Relaxed structures: I4/m Ta4N5(001) on Fm-3m NaF(100)

1 cell of Ta4N5(001) on 5 of NaF(100), with [010] along [01-3]; the film is strained by +5.0% and +5.0% in the plane and −2.8% along its normal. The learned potential PET-MAD placed the film on the substrate, for up to three pairs of terminations. DFT then relaxed up to 6 Å on each side of the interface, with the rest of the substrate held and the rest of the film rigid, and the same atoms of each slab alone.

The interface (40 F, 30 N, 40 Na and 24 Ta atoms), relaxed in r2SCAN+rVV10:
134
Lattice="3.2144 6.4288 0 -6.4288 3.2144 0 0 0 43.2" pbc="T T F"
F -6.427 3.213 7.148
F -3.212 3.213 7.148
F 0.002 3.213 7.148
F -3.212 6.427 7.148
F 0.002 6.427 7.148
Na -1.607 1.605 7.185
Na -4.821 4.819 7.185
Na -1.607 4.819 7.185
Na 1.608 4.819 7.185
Na -1.607 8.033 7.185
F -1.6 1.611 9.465
Na -6.423 3.217 9.459
Na -3.209 3.217 9.459
Na 0.006 3.217 9.459
F -4.814 4.825 9.465
F -1.6 4.825 9.465
F 1.615 4.825 9.465
Na -3.209 6.432 9.459
Na 0.006 6.432 9.459
F -1.6 8.04 9.465
F 0 0 11.753
Na -1.607 1.607 11.753
F -3.214 3.214 11.753
F 0 3.214 11.753
Na -4.822 4.822 11.753
Na -1.607 4.822 11.753
Na 1.607 4.822 11.753
F -3.214 6.429 11.753
F 0 6.429 11.753
Na -1.607 8.036 11.753
Na 0 0 14.026
F -1.607 1.607 14.026
Na -3.214 3.214 14.026
Na 0 3.214 14.026
F -4.822 4.822 14.026
F -1.607 4.822 14.026
F 1.607 4.822 14.026
Na -3.214 6.429 14.026
Na 0 6.429 14.026
F -1.607 8.036 14.026
F 0 0 16.299
Na -1.607 1.607 16.299
F -3.214 3.214 16.299
F 0 3.214 16.299
Na -4.822 4.822 16.299
Na -1.607 4.822 16.299
Na 1.607 4.822 16.299
F -3.214 6.429 16.299
F 0 6.429 16.299
Na -1.607 8.036 16.299
F -1.603 1.605 18.592
Na -3.205 3.208 18.586
Na -0.008 3.219 18.587
F -4.819 4.823 18.557
F -1.611 4.824 18.597
F 1.602 4.814 18.595
Na -3.205 6.439 18.587
Na 0.001 6.428 18.596
Na 3.207 6.42 18.578
F -1.601 8.042 18.593
Na -4.811 4.825 20.775
Na -1.598 1.613 20.895
F -3.196 3.191 20.885
F -0.017 3.226 20.885
Na -1.618 4.815 20.906
Na 1.601 4.799 20.904
F 0.001 6.431 20.883
F 3.189 6.41 20.851
F -3.186 6.453 20.88
Na -1.604 8.054 20.899
F -4.812 4.817 22.891
Na -6.36 3.28 23.103
Na -0.022 6.443 23.104
Na 0.051 3.112 23.241
Na -3.286 6.357 23.206
F -1.643 1.558 23.291
Na -3.241 3.303 23.25
F -1.559 4.841 23.261
F 1.608 4.838 23.302
F -1.619 8.04 23.313
N -3.21 9.591 25.401
N -3.108 2.984 25.55
N -0.224 3.335 25.54
N -0.001 6.393 25.48
N -3.066 6.559 25.519
Ta -1.723 8.268 25.641
Ta -1.627 1.334 25.655
Ta 1.609 4.825 25.651
Ta -1.472 4.996 25.659
Ta -0.01 0.113 27.6
N -1.593 1.687 27.625
Ta 0.166 3.1 27.577
Ta -3.431 3.349 27.58
N -4.895 4.796 27.63
N -1.615 4.751 27.596
N 1.682 4.753 27.631
Ta -3.336 6.188 27.617
N -1.741 8.106 27.644
Ta -1.716 1.393 29.701
N -3.095 3.083 29.701
N -0.185 3.304 29.697
Ta 1.457 4.861 29.659
Ta -1.638 4.986 29.675
N 3.138 6.289 29.715
N -0.029 6.387 29.727
N -3.262 6.568 29.698
Ta -1.472 7.898 29.677
N -4.856 4.817 31.746
Ta -0.001 0.14 31.753
N -1.549 1.748 31.774
Ta 0.175 3.152 31.77
Ta -3.46 3.277 31.767
N -1.732 4.668 31.784
N 1.75 4.757 31.792
Ta -3.276 6.263 31.751
N -1.8 8.079 31.79
Ta -1.751 1.4 33.832
N -3.167 3.16 33.828
N -0.098 3.251 33.829
N -0.033 6.424 33.818
Ta 1.396 4.949 33.869
Ta -1.522 5.008 33.851
N 3.158 6.363 33.854
N -3.214 6.472 33.87
Ta -1.47 7.898 33.861
Ta 0.056 0.222 35.766
Ta -3.114 2.964 35.762
Ta -0.094 3.407 35.76
Ta -3.423 6.145 35.775
N -4.921 4.86 35.936
N -1.704 8.371 35.945
N -1.497 1.71 36.037
N 1.724 4.568 35.969
N -1.809 4.685 36.035

The strained slab of I4/m Ta4N5(001) alone (30 N and 24 Ta atoms), relaxed in r2SCAN+rVV10:
54
Lattice="3.2144 6.4288 0 -6.4288 3.2144 0 0 0 24" pbc="T T F"
N -2.926 3.232 6.697
N -3.14 6.536 6.705
N -0.135 6.505 6.673
N -0.072 3.587 6.837
N 2.895 6.304 6.79
Ta -1.914 1.459 6.908
Ta 1.745 4.578 6.958
Ta -1.652 5.043 6.96
Ta -1.569 8.098 6.959
N -1.645 1.703 8.82
Ta -3.411 3.287 8.798
Ta 0.075 0.253 8.86
Ta 0.157 3.1 8.864
N -1.717 4.737 8.918
N -4.812 4.821 8.917
N 1.677 4.776 8.931
Ta -3.364 6.273 8.892
N -1.765 8.111 8.913
Ta -1.604 1.53 10.918
N -3.085 3.151 10.959
N -0.159 3.29 10.967
Ta 1.373 4.937 10.962
Ta -1.5 5.055 10.999
N 3.138 6.302 10.956
N 0.012 6.505 10.982
N -3.148 6.595 10.969
Ta -1.469 7.996 10.953
Ta 0.024 0.166 13.019
N -1.524 1.775 13.039
Ta 0.199 3.178 13.035
Ta -3.436 3.303 13.033
N -1.708 4.694 13.05
N -4.831 4.843 13.012
Ta -3.252 6.29 13.017
N 1.775 4.783 13.058
N -1.776 8.105 13.056
Ta -1.727 1.426 15.098
N -3.143 3.186 15.094
N -0.073 3.277 15.095
Ta -1.498 5.034 15.116
Ta 1.42 4.975 15.135
N 3.182 6.389 15.12
N -3.189 6.498 15.136
N -0.009 6.45 15.084
Ta -1.445 7.924 15.126
Ta 0.08 0.248 17.031
Ta -3.089 2.99 17.028
Ta -0.07 3.433 17.026
Ta -3.398 6.171 17.041
N 1.748 4.594 17.235
N -4.896 4.886 17.202
N -1.68 8.397 17.21
N -1.473 1.736 17.303
N -1.784 4.711 17.3
